Relaxed structures from a DFT study of the reaction C3H7* → H* + C3H6(g) (β-hydride elimination; the group's β H atom goes to the Si atom that bore the alkyl) at the two atoms of one dimer (Si-C3H7 and Si-H) on otherwise clean Si(001)-2×1

They can include metastable forms and reference structures, such as a clean host or a free molecule. Learned potentials proposed many of the starting structures, and made any amorphous part.

A slab (C3H40Si112), relaxed in r2SCAN+rVV10 with the first 64 atoms held:
155
Lattice="15.3748 0 0 0 15.3748 0 0 0 25" pbc="T T F"
H 1.922 0.789 6
H 5.766 0.789 6
H 9.609 0.789 6
H 13.453 0.789 6
H 1.922 3.055 6
H 5.766 3.055 6
H 9.609 3.055 6
H 13.453 3.055 6
H 1.922 4.633 6
H 5.766 4.633 6
H 9.609 4.633 6
H 13.453 4.633 6
H 1.922 6.899 6
H 5.766 6.899 6
H 9.609 6.899 6
H 13.453 6.899 6
H 1.922 8.476 6
H 5.766 8.476 6
H 9.609 8.476 6
H 13.453 8.476 6
H 1.922 10.742 6
H 5.766 10.742 6
H 9.609 10.742 6
H 13.453 10.742 6
H 1.922 12.32 6
H 5.766 12.32 6
H 9.609 12.32 6
H 13.453 12.32 6
H 1.922 14.586 6
H 5.766 14.586 6
H 9.609 14.586 6
H 13.453 14.586 6
Si 1.922 1.922 6.968
Si 5.766 1.922 6.968
Si 9.609 1.922 6.968
Si 13.453 1.922 6.968
Si 1.922 5.766 6.968
Si 5.766 5.766 6.968
Si 9.609 5.766 6.968
Si 13.453 5.766 6.968
Si 1.922 9.609 6.968
Si 5.766 9.609 6.968
Si 9.609 9.609 6.968
Si 13.453 9.609 6.968
Si 1.922 13.453 6.968
Si 5.766 13.453 6.968
Si 9.609 13.453 6.968
Si 13.453 13.453 6.968
Si 0 1.922 8.327
Si 3.844 1.922 8.327
Si 7.687 1.922 8.327
Si 11.531 1.922 8.327
Si 0 5.766 8.327
Si 3.844 5.766 8.327
Si 7.687 5.766 8.327
Si 11.531 5.766 8.327
Si 0 9.609 8.327
Si 3.844 9.609 8.327
Si 7.687 9.609 8.327
Si 11.531 9.609 8.327
Si 0 13.453 8.327
Si 3.844 13.453 8.327
Si 7.687 13.453 8.327
Si 11.531 13.453 8.327
Si 3.909 0 9.682
Si 7.673 0 9.687
Si 11.594 0 9.683
Si 15.357 0 9.688
Si 3.866 3.844 9.687
Si 7.629 3.845 9.689
Si 11.542 3.841 9.685
Si 15.316 3.841 9.677
Si 3.908 7.687 9.683
Si 7.66 7.687 9.68
Si 11.589 7.687 9.677
Si 15.36 7.687 9.684
Si 3.866 11.531 9.687
Si 7.629 11.53 9.689
Si 11.543 11.533 9.684
Si 15.316 11.534 9.677
Si 1.954 0 10.941
Si 9.642 0 10.945
Si 1.894 3.843 10.937
Si 1.954 7.687 10.943
Si 9.629 7.687 10.926
Si 1.894 11.531 10.937
Si 9.583 3.85 10.959
Si 9.583 11.524 10.957
Si 5.794 0 11.143
Si 13.478 0 11.145
Si 13.426 3.831 11.125
Si 5.788 7.688 11.147
Si 13.476 7.688 11.13
Si 5.741 11.525 11.15
Si 13.426 11.544 11.125
Si 5.741 3.85 11.15
Si 1.921 1.923 12.266
Si 9.609 1.919 12.278
Si 1.92 5.762 12.267
Si 9.575 5.781 12.263
Si 1.92 9.612 12.267
Si 9.575 9.593 12.262
Si 1.921 13.451 12.266
Si 9.609 13.454 12.277
Si 13.463 5.752 12.519
Si 13.462 9.623 12.519
Si 5.763 1.922 12.551
Si 13.448 1.922 12.554
Si 5.777 5.771 12.565
Si 5.777 9.605 12.564
Si 5.764 13.454 12.552
Si 13.448 13.453 12.554
Si 11.431 5.798 13.745
Si 11.431 9.577 13.744
Si 3.735 1.817 13.804
Si 11.424 1.806 13.819
Si 0.105 2.029 13.801
Si 7.788 2.021 13.812
Si 0.096 5.641 13.79
Si 7.814 5.737 13.811
Si 3.736 5.873 13.803
Si 3.736 9.505 13.802
Si 7.814 9.639 13.81
Si 0.096 9.732 13.79
Si 0.105 13.345 13.802
Si 7.789 13.354 13.81
Si 3.735 13.561 13.804
Si 11.423 13.57 13.818
Si 0.989 -0.001 14.535
Si 2.848 3.846 14.538
Si 10.498 3.814 14.539
Si 0.944 7.687 14.502
Si 2.849 11.533 14.537
Si 10.497 11.562 14.538
Si 8.68 0.001 14.552
Si 8.383 7.688 15.028
Si 10.78 7.688 14.987
Si 8.286 3.867 15.224
Si 3.149 7.689 15.23
Si 8.285 11.508 15.224
Si 3.212 0.002 15.262
Si 10.907 0 15.282
Si 0.622 3.841 15.264
Si 0.622 11.533 15.264
H 5.862 6.831 16.418
H 11.365 7.689 16.36
H 5.876 8.58 16.393
C 7.794 7.697 16.822
C 6.271 7.71 16.932
H 8.208 6.816 17.326
H 8.222 8.576 17.318
H 4.682 7.743 18.405
C 5.773 7.735 18.37
H 6.124 6.858 18.919
H 6.137 8.623 18.891

A slab (C3H40Si112), relaxed in r2SCAN+rVV10 with the first 64 atoms held:
155
Lattice="15.3748 0 0 0 15.3748 0 0 0 25" pbc="T T F"
H 1.922 0.789 6
H 5.766 0.789 6
H 9.609 0.789 6
H 13.453 0.789 6
H 1.922 3.055 6
H 5.766 3.055 6
H 9.609 3.055 6
H 13.453 3.055 6
H 1.922 4.633 6
H 5.766 4.633 6
H 9.609 4.633 6
H 13.453 4.633 6
H 1.922 6.899 6
H 5.766 6.899 6
H 9.609 6.899 6
H 13.453 6.899 6
H 1.922 8.476 6
H 5.766 8.476 6
H 9.609 8.476 6
H 13.453 8.476 6
H 1.922 10.742 6
H 5.766 10.742 6
H 9.609 10.742 6
H 13.453 10.742 6
H 1.922 12.32 6
H 5.766 12.32 6
H 9.609 12.32 6
H 13.453 12.32 6
H 1.922 14.586 6
H 5.766 14.586 6
H 9.609 14.586 6
H 13.453 14.586 6
Si 1.922 1.922 6.968
Si 5.766 1.922 6.968
Si 9.609 1.922 6.968
Si 13.453 1.922 6.968
Si 1.922 5.766 6.968
Si 5.766 5.766 6.968
Si 9.609 5.766 6.968
Si 13.453 5.766 6.968
Si 1.922 9.609 6.968
Si 5.766 9.609 6.968
Si 9.609 9.609 6.968
Si 13.453 9.609 6.968
Si 1.922 13.453 6.968
Si 5.766 13.453 6.968
Si 9.609 13.453 6.968
Si 13.453 13.453 6.968
Si 0 1.922 8.327
Si 3.844 1.922 8.327
Si 7.687 1.922 8.327
Si 11.531 1.922 8.327
Si 0 5.766 8.327
Si 3.844 5.766 8.327
Si 7.687 5.766 8.327
Si 11.531 5.766 8.327
Si 0 9.609 8.327
Si 3.844 9.609 8.327
Si 7.687 9.609 8.327
Si 11.531 9.609 8.327
Si 0 13.453 8.327
Si 3.844 13.453 8.327
Si 7.687 13.453 8.327
Si 11.531 13.453 8.327
Si 3.861 0 9.688
Si 7.623 0 9.682
Si 11.546 0 9.687
Si 15.312 0 9.683
Si 3.905 3.842 9.678
Si 7.674 3.843 9.686
Si 11.588 3.844 9.688
Si 15.354 3.843 9.686
Si 3.859 7.687 9.684
Si 7.629 7.687 9.677
Si 11.559 7.687 9.679
Si 15.311 7.687 9.681
Si 3.905 11.533 9.678
Si 7.674 11.532 9.686
Si 11.588 11.53 9.688
Si 15.354 11.532 9.686
Si 1.891 0 10.944
Si 9.575 0 10.942
Si 1.951 3.842 10.936
Si 1.89 7.687 10.94
Si 9.589 7.687 10.924
Si 1.951 11.532 10.936
Si 9.635 3.849 10.957
Si 9.635 11.526 10.958
Si 5.739 0 11.145
Si 13.426 0 11.143
Si 5.792 3.836 11.132
Si 13.478 3.847 11.146
Si 5.742 7.687 11.132
Si 13.431 7.687 11.145
Si 5.791 11.538 11.132
Si 13.478 11.528 11.146
Si 1.924 1.924 12.268
Si 9.61 1.918 12.276
Si 1.921 5.762 12.263
Si 9.646 5.781 12.26
Si 1.922 9.612 12.263
Si 9.646 9.593 12.26
Si 1.924 13.45 12.269
Si 9.61 13.457 12.277
Si 5.758 5.76 12.53
Si 5.758 9.614 12.53
Si 5.77 1.923 12.555
Si 13.456 1.921 12.552
Si 13.447 5.765 12.557
Si 13.446 9.609 12.558
Si 5.77 13.452 12.554
Si 13.456 13.454 12.552
Si 0.11 1.818 13.806
Si 7.795 1.803 13.816
Si 3.741 2.033 13.803
Si 11.429 2.019 13.81
Si 3.738 5.655 13.794
Si 11.412 5.721 13.803
Si 7.799 5.816 13.752
Si 0.107 5.87 13.799
Si 0.107 9.503 13.8
Si 7.799 9.558 13.752
Si 3.738 9.721 13.794
Si 11.412 9.654 13.802
Si 3.741 13.343 13.804
Si 11.43 13.357 13.81
Si 0.11 13.555 13.806
Si 7.794 13.572 13.817
Si 2.859 0.001 14.532
Si 0.997 3.846 14.541
Si 8.718 3.817 14.527
Si 2.859 7.688 14.525
Si 0.997 11.527 14.541
Si 8.717 11.557 14.528
Si 10.537 0.001 14.556
Si 8.46 7.687 15.04
Si 10.865 7.688 14.99
Si 10.927 3.863 15.222
Si 10.926 11.512 15.221
Si 0.639 -0.001 15.255
Si 8.309 0 15.285
Si 3.226 3.848 15.267
Si 0.64 7.686 15.252
Si 3.226 11.528 15.267
H 5.776 6.819 16.059
H 5.781 8.571 16.063
H 11.378 7.689 16.393
C 6.104 7.692 16.638
C 7.631 7.687 16.739
H 7.976 6.807 17.293
H 7.981 8.564 17.295
H 4.323 7.697 17.881
C 5.41 7.693 17.993
H 5.682 6.807 18.571
H 5.689 8.573 18.575

A slab (C3H40Si112), relaxed in r2SCAN+rVV10 with the first 64 atoms held:
155
Lattice="15.3748 0 0 0 15.3748 0 0 0 25" pbc="T T F"
H 1.922 0.789 6
H 5.766 0.789 6
H 9.609 0.789 6
H 13.453 0.789 6
H 1.922 3.055 6
H 5.766 3.055 6
H 9.609 3.055 6
H 13.453 3.055 6
H 1.922 4.633 6
H 5.766 4.633 6
H 9.609 4.633 6
H 13.453 4.633 6
H 1.922 6.899 6
H 5.766 6.899 6
H 9.609 6.899 6
H 13.453 6.899 6
H 1.922 8.476 6
H 5.766 8.476 6
H 9.609 8.476 6
H 13.453 8.476 6
H 1.922 10.742 6
H 5.766 10.742 6
H 9.609 10.742 6
H 13.453 10.742 6
H 1.922 12.32 6
H 5.766 12.32 6
H 9.609 12.32 6
H 13.453 12.32 6
H 1.922 14.586 6
H 5.766 14.586 6
H 9.609 14.586 6
H 13.453 14.586 6
Si 1.922 1.922 6.968
Si 5.766 1.922 6.968
Si 9.609 1.922 6.968
Si 13.453 1.922 6.968
Si 1.922 5.766 6.968
Si 5.766 5.766 6.968
Si 9.609 5.766 6.968
Si 13.453 5.766 6.968
Si 1.922 9.609 6.968
Si 5.766 9.609 6.968
Si 9.609 9.609 6.968
Si 13.453 9.609 6.968
Si 1.922 13.453 6.968
Si 5.766 13.453 6.968
Si 9.609 13.453 6.968
Si 13.453 13.453 6.968
Si 0 1.922 8.327
Si 3.844 1.922 8.327
Si 7.687 1.922 8.327
Si 11.531 1.922 8.327
Si 0 5.766 8.327
Si 3.844 5.766 8.327
Si 7.687 5.766 8.327
Si 11.531 5.766 8.327
Si 0 9.609 8.327
Si 3.844 9.609 8.327
Si 7.687 9.609 8.327
Si 11.531 9.609 8.327
Si 0 13.453 8.327
Si 3.844 13.453 8.327
Si 7.687 13.453 8.327
Si 11.531 13.453 8.327
Si 3.86 0 9.687
Si 7.623 0 9.682
Si 11.546 0 9.687
Si 15.311 0 9.683
Si 3.904 3.842 9.678
Si 7.674 3.843 9.686
Si 11.589 3.844 9.688
Si 15.353 3.843 9.686
Si 3.86 7.687 9.683
Si 7.63 7.687 9.678
Si 11.559 7.687 9.679
Si 15.311 7.687 9.682
Si 3.904 11.533 9.678
Si 7.674 11.532 9.686
Si 11.589 11.53 9.688
Si 15.353 11.532 9.686
Si 1.891 0 10.943
Si 9.575 0 10.942
Si 1.951 3.842 10.937
Si 1.891 7.688 10.938
Si 9.59 7.687 10.925
Si 1.951 11.533 10.937
Si 9.635 3.849 10.957
Si 9.635 11.526 10.958
Si 5.738 0 11.143
Si 13.425 0 11.144
Si 5.791 3.837 11.131
Si 13.478 3.846 11.147
Si 5.742 7.687 11.131
Si 13.43 7.687 11.146
Si 5.791 11.537 11.132
Si 13.478 11.528 11.148
Si 1.925 1.924 12.269
Si 9.608 1.919 12.276
Si 1.922 5.764 12.262
Si 9.646 5.781 12.261
Si 1.923 9.612 12.263
Si 9.647 9.593 12.26
Si 1.925 13.451 12.269
Si 9.609 13.457 12.277
Si 5.758 5.761 12.529
Si 5.758 9.614 12.529
Si 5.768 1.923 12.552
Si 13.455 1.921 12.555
Si 13.447 5.765 12.559
Si 13.447 9.609 12.559
Si 5.769 13.452 12.551
Si 13.456 13.454 12.554
Si 0.112 1.816 13.807
Si 7.792 1.805 13.815
Si 3.741 2.033 13.803
Si 11.427 2.018 13.811
Si 3.738 5.656 13.793
Si 11.412 5.719 13.805
Si 7.798 5.817 13.752
Si 0.109 5.871 13.798
Si 0.11 9.5 13.799
Si 7.799 9.558 13.75
Si 3.739 9.72 13.794
Si 11.412 9.654 13.803
Si 3.742 13.342 13.804
Si 11.428 13.359 13.811
Si 0.112 13.555 13.807
Si 7.791 13.571 13.816
Si 2.867 0 14.539
Si 0.998 3.846 14.539
Si 8.714 3.818 14.528
Si 2.859 7.688 14.527
Si 0.998 11.525 14.54
Si 8.712 11.557 14.528
Si 10.528 0.001 14.551
Si 8.459 7.688 15.04
Si 10.863 7.687 14.99
Si 10.922 3.861 15.225
Si 10.921 11.513 15.219
Si 8.301 0.001 15.283
Si 3.226 3.849 15.266
Si 0.639 7.686 15.257
Si 3.227 11.527 15.268
Si 0.644 15.373 15.259
H 5.755 6.88 16.027
H 5.799 8.63 16.078
H 11.375 7.687 16.394
C 6.099 7.73 16.63
C 7.626 7.69 16.737
H 7.949 6.795 17.282
H 7.994 8.552 17.305
H 4.313 7.746 17.864
C 5.399 7.708 17.982
H 5.644 6.798 18.533
H 5.698 8.562 18.591

A slab (H34Si112), relaxed in r2SCAN+rVV10 with the first 64 atoms held:
146
Lattice="15.3748 0 0 0 15.3748 0 0 0 25" pbc="T T F"
H 1.922 0.789 6
H 5.766 0.789 6
H 9.609 0.789 6
H 13.453 0.789 6
H 1.922 3.055 6
H 5.766 3.055 6
H 9.609 3.055 6
H 13.453 3.055 6
H 1.922 4.633 6
H 5.766 4.633 6
H 9.609 4.633 6
H 13.453 4.633 6
H 1.922 6.899 6
H 5.766 6.899 6
H 9.609 6.899 6
H 13.453 6.899 6
H 1.922 8.476 6
H 5.766 8.476 6
H 9.609 8.476 6
H 13.453 8.476 6
H 1.922 10.742 6
H 5.766 10.742 6
H 9.609 10.742 6
H 13.453 10.742 6
H 1.922 12.32 6
H 5.766 12.32 6
H 9.609 12.32 6
H 13.453 12.32 6
H 1.922 14.586 6
H 5.766 14.586 6
H 9.609 14.586 6
H 13.453 14.586 6
Si 1.922 1.922 6.968
Si 5.766 1.922 6.968
Si 9.609 1.922 6.968
Si 13.453 1.922 6.968
Si 1.922 5.766 6.968
Si 5.766 5.766 6.968
Si 9.609 5.766 6.968
Si 13.453 5.766 6.968
Si 1.922 9.609 6.968
Si 5.766 9.609 6.968
Si 9.609 9.609 6.968
Si 13.453 9.609 6.968
Si 1.922 13.453 6.968
Si 5.766 13.453 6.968
Si 9.609 13.453 6.968
Si 13.453 13.453 6.968
Si 0 1.922 8.327
Si 3.844 1.922 8.327
Si 7.687 1.922 8.327
Si 11.531 1.922 8.327
Si 0 5.766 8.327
Si 3.844 5.766 8.327
Si 7.687 5.766 8.327
Si 11.531 5.766 8.327
Si 0 9.609 8.327
Si 3.844 9.609 8.327
Si 7.687 9.609 8.327
Si 11.531 9.609 8.327
Si 0 13.453 8.327
Si 3.844 13.453 8.327
Si 7.687 13.453 8.327
Si 11.531 13.453 8.327
Si 3.861 0 9.687
Si 7.623 0 9.682
Si 11.545 0 9.686
Si 15.31 0 9.681
Si 3.905 3.842 9.68
Si 7.673 3.842 9.686
Si 11.588 3.844 9.688
Si 15.354 3.843 9.686
Si 3.86 7.687 9.684
Si 7.629 7.687 9.678
Si 11.558 7.687 9.678
Si 15.312 7.687 9.681
Si 3.905 11.533 9.68
Si 7.673 11.532 9.686
Si 11.588 11.53 9.688
Si 15.355 11.531 9.686
Si 1.89 0 10.94
Si 9.575 0 10.942
Si 1.951 3.844 10.938
Si 1.891 7.687 10.94
Si 9.589 7.687 10.925
Si 1.951 11.532 10.939
Si 9.634 3.848 10.957
Si 9.634 11.527 10.957
Si 5.739 0 11.145
Si 13.425 0 11.141
Si 5.792 3.836 11.134
Si 13.478 3.846 11.144
Si 5.743 7.687 11.134
Si 13.43 7.687 11.143
Si 5.792 11.538 11.135
Si 13.478 11.529 11.144
Si 1.922 1.922 12.265
Si 9.608 1.918 12.276
Si 1.922 5.765 12.266
Si 9.643 5.78 12.26
Si 1.922 9.61 12.265
Si 9.643 9.594 12.26
Si 1.922 13.453 12.267
Si 9.608 13.457 12.278
Si 13.455 1.92 12.55
Si 5.756 5.76 12.534
Si 5.756 9.614 12.534
Si 13.456 13.454 12.55
Si 5.769 1.921 12.556
Si 13.447 5.765 12.554
Si 13.447 9.609 12.554
Si 5.769 13.453 12.556
Si 0.108 1.814 13.803
Si 7.795 1.802 13.819
Si 3.737 2.029 13.802
Si 11.43 2.02 13.807
Si 3.738 5.655 13.801
Si 11.413 5.716 13.798
Si 7.798 5.804 13.757
Si 0.105 5.872 13.798
Si 0.105 9.501 13.798
Si 7.798 9.57 13.756
Si 3.737 9.72 13.801
Si 11.413 9.659 13.797
Si 3.738 13.346 13.803
Si 11.431 13.355 13.808
Si 0.108 13.559 13.804
Si 7.794 13.572 13.82
Si 2.852 0 14.536
Si 10.538 0 14.55
Si 0.991 3.845 14.534
Si 8.724 3.81 14.537
Si 2.857 7.688 14.533
Si 0.992 11.529 14.535
Si 8.723 11.564 14.536
Si 8.475 7.687 15.008
Si 10.877 7.687 14.982
Si 10.935 3.861 15.225
Si 10.935 11.513 15.224
Si 0.628 -0.001 15.264
Si 8.312 0 15.286
Si 3.215 3.843 15.261
Si 0.634 7.686 15.255
Si 3.216 11.532 15.262
H 7.9 7.687 16.383
H 11.379 7.688 16.388
